Relaxed crystal structures

MnInAsO5 (P4/nmm), relaxed in r2SCAN+U+rVV10:
{"group": "P4/nmm", "origin": 2, "cell": {"a": 5.183, "c": 7.824}, "sites": [["Mn", "2c", 0.25, 0.25, 0.2959], ["In", "2a", 0.75, 0.25, 0], ["As", "2c", 0.25, 0.25, 0.7558], ["O", "2c", 0.25, 0.25, 0.5451], ["O", "8j", 0.0138, 0.0138, 0.8288]]}

MnInAsO5 (Pnma), relaxed in r2SCAN+U+rVV10:
{"group": "Pnma", "cell": {"a": 7.609, "b": 6.897, "c": 8.045}, "sites": [["Mn", "4a", 0, 0, 0], ["In", "4c", 0.3524, 0.75, 0.2135], ["As", "4c", 0.3775, 0.25, 0.1403], ["O", "4c", 0.0915, 0.75, 0.1422], ["O", "4c", 0.1981, 0.25, 0.0146], ["O", "4c", 0.5655, 0.25, 0.0346], ["O", "8d", 0.3678, 0.0558, 0.2681]]}

MnInAsO5 (P-1), relaxed in r2SCAN+U+rVV10:
{"group": "P-1", "cell": {"a": 7.776, "b": 8.718, "c": 6.287, "alpha": 90.71, "beta": 101.09, "gamma": 104.99}, "sites": [["In", "2i", 0.3432, 0.7097, 0.4678], ["Mn", "2i", 0.286, 0.7021, 0.9555], ["In", "2i", 0.0911, 0.3767, 0.6413], ["Mn", "2i", 0.1227, 0.9356, 0.1705], ["As", "2i", 0.2976, 0.0632, 0.7142], ["As", "2i", 0.2831, 0.333, 0.1829], ["O", "2i", 0.1078, 0.1687, 0.1401], ["O", "2i", 0.133, 0.7, 0.1971], ["O", "2i", 0.2753, 0.4477, 0.9686], ["O", "2i", 0.292, 0.9524, 0.9297], ["O", "2i", 0.1121, 0.1368, 0.6661], ["O", "2i", 0.1292, 0.627, 0.6408], ["O", "2i", 0.2884, 0.4392, 0.4161], ["O", "2i", 0.3024, 0.956, 0.4909], ["O", "2i", 0.4818, 0.2778, 0.2271], ["O", "2i", 0.4827, 0.2242, 0.7573]]}

MnInAsO5 (C2/c), relaxed in r2SCAN+U+rVV10:
{"group": "C2/c", "cell": {"a": 13.994, "b": 6.668, "c": 10.444, "beta": 121.44}, "sites": [["Mn", "8f", 0.5415, 0.7706, 0.4856], ["In", "8f", 0.1348, 0.3857, 0.8375], ["As", "8f", 0.322, 0.5986, 0.1926], ["O", "8f", 0.4282, 0.5334, 0.3619], ["O", "8f", 0.3618, 0.7934, 0.1275], ["O", "8f", 0.2058, 0.66, 0.1952], ["O", "8f", 0.2944, 0.4085, 0.0693], ["O", "8f", 0.0095, 0.4123, 0.8874]]}

MnInAsO5 (Pnnm), relaxed in r2SCAN+U+rVV10:
{"group": "Pnnm", "cell": {"a": 8.504, "b": 8.677, "c": 6.383}, "sites": [["In", "4e", 0, 0, 0.2363], ["Mn", "4g", 0.3627, 0.1419, 0.5], ["As", "4g", 0.2414, 0.2571, 0], ["O", "4g", 0.4121, 0.3634, 0.5], ["O", "4g", 0.4205, 0.3556, 0], ["O", "4g", 0.1115, 0.4019, 0], ["O", "8h", 0.2269, 0.1461, 0.2176]]}

MnInAsO5 (C2/c), relaxed in r2SCAN+U+rVV10:
{"group": "I2/a", "cell": {"a": 12.269, "b": 6.664, "c": 10.542, "beta": 104.59}, "sites": [["In", "8f", 0.2078, 0.0296, 0.1927], ["Mn", "8f", 0.1134, 0.133, 0.4545], ["As", "8f", 0.0707, 0.6531, 0.3837], ["O", "8f", 0.0466, 0.8431, 0.4755], ["O", "8f", 0.9571, 0.5772, 0.2666], ["O", "8f", 0.1762, 0.7094, 0.3112], ["O", "8f", 0.1191, 0.4584, 0.4861], ["O", "8f", 0.2596, 0.1683, 0.3724]]}

MnInAsO5 (P-1), relaxed in r2SCAN+U+rVV10:
{"group": "P-1", "cell": {"a": 7.796, "b": 8.847, "c": 6.239, "alpha": 90.72, "beta": 100.75, "gamma": 105.92}, "sites": [["Mn", "2i", 0.3455, 0.6988, 0.4676], ["Mn", "2i", 0.2949, 0.6955, 0.9511], ["In", "2i", 0.0841, 0.3786, 0.6338], ["In", "2i", 0.1345, 0.9344, 0.1809], ["As", "2i", 0.3003, 0.0686, 0.7174], ["As", "2i", 0.2825, 0.3295, 0.1803], ["O", "2i", 0.1015, 0.1598, 0.131], ["O", "2i", 0.1355, 0.7027, 0.1944], ["O", "2i", 0.2703, 0.441, 0.964], ["O", "2i", 0.2932, 0.9521, 0.9299], ["O", "2i", 0.1104, 0.1362, 0.6673], ["O", "2i", 0.133, 0.6253, 0.6425], ["O", "2i", 0.2785, 0.4306, 0.4103], ["O", "2i", 0.3023, 0.9582, 0.4964], ["O", "2i", 0.4731, 0.2702, 0.2263], ["O", "2i", 0.4846, 0.2252, 0.7611]]}

MnInAsO5 (P-1), relaxed in r2SCAN+U+rVV10:
{"group": "P-1", "cell": {"a": 7.79, "b": 8.644, "c": 6.376, "alpha": 90.65, "beta": 101.38, "gamma": 105.74}, "sites": [["In", "2i", 0.341, 0.7041, 0.4643], ["In", "2i", 0.2856, 0.6973, 0.9508], ["Mn", "2i", 0.0875, 0.3734, 0.6271], ["Mn", "2i", 0.1142, 0.9314, 0.1777], ["As", "2i", 0.2936, 0.0607, 0.7125], ["As", "2i", 0.2851, 0.3337, 0.1808], ["O", "2i", 0.1077, 0.167, 0.1334], ["O", "2i", 0.1365, 0.697, 0.1907], ["O", "2i", 0.282, 0.4456, 0.966], ["O", "2i", 0.2916, 0.9515, 0.9304], ["O", "2i", 0.1138, 0.1368, 0.6655], ["O", "2i", 0.135, 0.6262, 0.6415], ["O", "2i", 0.2923, 0.4379, 0.4104], ["O", "2i", 0.302, 0.9546, 0.4929], ["O", "2i", 0.4818, 0.2725, 0.2271], ["O", "2i", 0.4852, 0.2227, 0.7608]]}

MnInAsO5 (P21/c), relaxed in r2SCAN+U+rVV10:
{"group": "P2_1/c", "cell": {"a": 8.722, "b": 6.283, "c": 15.316, "beta": 105.61}, "sites": [["In", "4e", 0.709, 0.3819, 0.1692], ["Mn", "4e", 0.7034, 0.8833, 0.146], ["In", "4e", 0.3775, 0.6241, 0.0456], ["Mn", "4e", 0.9343, 0.1328, 0.0612], ["As", "4e", 0.0628, 0.6324, 0.1476], ["As", "4e", 0.3326, 0.1231, 0.1408], ["O", "4e", 0.1677, 0.1175, 0.0534], ["O", "4e", 0.6988, 0.1581, 0.0657], ["O", "4e", 0.4464, 0.9044, 0.1404], ["O", "4e", 0.9544, 0.8535, 0.148], ["O", "4e", 0.1374, 0.6384, 0.0557], ["O", "4e", 0.6273, 0.6106, 0.0646], ["O", "4e", 0.4404, 0.3487, 0.1405], ["O", "4e", 0.953, 0.4123, 0.1476], ["O", "4e", 0.2775, 0.1348, 0.2395], ["O", "4e", 0.2228, 0.6221, 0.2407]]}

MnInAsO5 (Cc), relaxed in r2SCAN+U+rVV10:
{"group": "Ia", "cell": {"a": 12.325, "b": 6.673, "c": 10.458, "beta": 104.63}, "sites": [["In", "4a", 0.2058, 0.0239, 0.1927], ["Mn", "4a", 0.1129, 0.1382, 0.4542], ["Mn", "4a", 0.7883, 0.9741, 0.8053], ["In", "4a", 0.8848, 0.8662, 0.5471], ["As", "4a", 0.0699, 0.6578, 0.3783], ["As", "4a", 0.9278, 0.3509, 0.6155], ["O", "4a", 0.0421, 0.8454, 0.4733], ["O", "4a", 0.9554, 0.5847, 0.2609], ["O", "4a", 0.1744, 0.7191, 0.3084], ["O", "4a", 0.1157, 0.4634, 0.4829], ["O", "4a", 0.2592, 0.1597, 0.3734], ["O", "4a", 0.9506, 0.1593, 0.5215], ["O", "4a", 0.0429, 0.4138, 0.7342], ["O", "4a", 0.8215, 0.2907, 0.6831], ["O", "4a", 0.8849, 0.5452, 0.5119], ["O", "4a", 0.7412, 0.8251, 0.6285]]}

MnInAsO5 (P21/c), relaxed in r2SCAN+U+rVV10:
{"group": "P2_1/c", "cell": {"a": 8.91, "b": 6.702, "c": 6.513, "beta": 100.01}, "sites": [["Mn", "4e", 0.1497, 0.1247, 0.5085], ["In", "4e", 0.5207, 0.6468, 0.1963], ["As", "4e", 0.1985, 0.5938, 0.5019], ["O", "4e", 0.24, 0.462, 0.7294], ["O", "4e", 0.1265, 0.4156, 0.3321], ["O", "4e", 0.3789, 0.6573, 0.4664], ["O", "4e", 0.0972, 0.8016, 0.5165], ["O", "4e", 0.3979, 0.3844, 0.1079]]}

MnInAsO5 (P1), relaxed in r2SCAN+U+rVV10:
{"group": "P1", "cell": {"a": 7.743, "b": 8.738, "c": 6.286, "alpha": 90.52, "beta": 100.93, "gamma": 104.95}, "sites": [["In", "1a", 0.3432, 0.7097, 0.4678], ["Mn", "1a", 0.2832, 0.7033, 0.9556], ["In", "1a", 0.0882, 0.3773, 0.6398], ["Mn", "1a", 0.1255, 0.9401, 0.1755], ["As", "1a", 0.2997, 0.0653, 0.7174], ["As", "1a", 0.2852, 0.336, 0.1809], ["O", "1a", 0.11, 0.1719, 0.1415], ["O", "1a", 0.1324, 0.7031, 0.1997], ["O", "1a", 0.2741, 0.4505, 0.9659], ["O", "1a", 0.2912, 0.9533, 0.9321], ["O", "1a", 0.1134, 0.1394, 0.6646], ["O", "1a", 0.1278, 0.6267, 0.6416], ["O", "1a", 0.2889, 0.441, 0.414], ["O", "1a", 0.3035, 0.9572, 0.4953], ["O", "1a", 0.4854, 0.2827, 0.225], ["O", "1a", 0.4844, 0.2257, 0.762], ["Mn", "1a", 0.6544, 0.2928, 0.5329], ["In", "1a", 0.7099, 0.3001, 0.0453], ["In", "1a", 0.9083, 0.627, 0.3636], ["Mn", "1a", 0.8767, 0.0633, 0.8193], ["As", "1a", 0.702, 0.9396, 0.2879], ["As", "1a", 0.7172, 0.6704, 0.8133], ["O", "1a", 0.8933, 0.8334, 0.8632], ["O", "1a", 0.8648, 0.2993, 0.8049], ["O", "1a", 0.7238, 0.5552, 0.0303], ["O", "1a", 0.708, 0.0499, 0.0683], ["O", "1a", 0.8878, 0.8659, 0.3307], ["O", "1a", 0.871, 0.377, 0.3557], ["O", "1a", 0.713, 0.5656, 0.5834], ["O", "1a", 0.6994, 0.0477, 0.5075], ["O", "1a", 0.5181, 0.7257, 0.7733], ["O", "1a", 0.517, 0.7789, 0.2408]]}

CaInO(AsO4) (P21/c), relaxed in r2SCAN+U+rVV10:
{"group": "P2_1/c", "cell": {"a": 9.167, "b": 6.916, "c": 6.652, "beta": 105.88}, "sites": [["Ca", "4e", 0.1351, 0.1239, 0.4553], ["In", "4e", 0.5135, 0.6558, 0.1883], ["As", "4e", 0.203, 0.5858, 0.4737], ["O", "4e", 0.2467, 0.4332, 0.6848], ["O", "4e", 0.1011, 0.4396, 0.2863], ["O", "4e", 0.3766, 0.65, 0.4461], ["O", "4e", 0.1142, 0.7827, 0.5182], ["O", "4e", 0.4085, 0.3874, 0.1022]]}

CaInO(AsO4) (P-1), relaxed in r2SCAN+U+rVV10:
{"group": "P-1", "cell": {"a": 7.749, "b": 8.983, "c": 6.525, "alpha": 90.41, "beta": 101.25, "gamma": 103.53}, "sites": [["In", "2i", 0.3429, 0.6988, 0.471], ["Ca", "2i", 0.2783, 0.7095, 0.9514], ["In", "2i", 0.0928, 0.3784, 0.6394], ["Ca", "2i", 0.1241, 0.9521, 0.2075], ["As", "2i", 0.306, 0.0671, 0.7166], ["As", "2i", 0.2776, 0.3392, 0.1799], ["O", "2i", 0.096, 0.191, 0.1322], ["O", "2i", 0.1315, 0.7019, 0.2183], ["O", "2i", 0.2769, 0.4464, 0.968], ["O", "2i", 0.2841, 0.9746, 0.9346], ["O", "2i", 0.1246, 0.1449, 0.6355], ["O", "2i", 0.1272, 0.618, 0.6312], ["O", "2i", 0.2878, 0.4417, 0.4073], ["O", "2i", 0.3106, 0.9441, 0.5233], ["O", "2i", 0.4717, 0.2735, 0.2349], ["O", "2i", 0.4902, 0.2167, 0.7497]]}
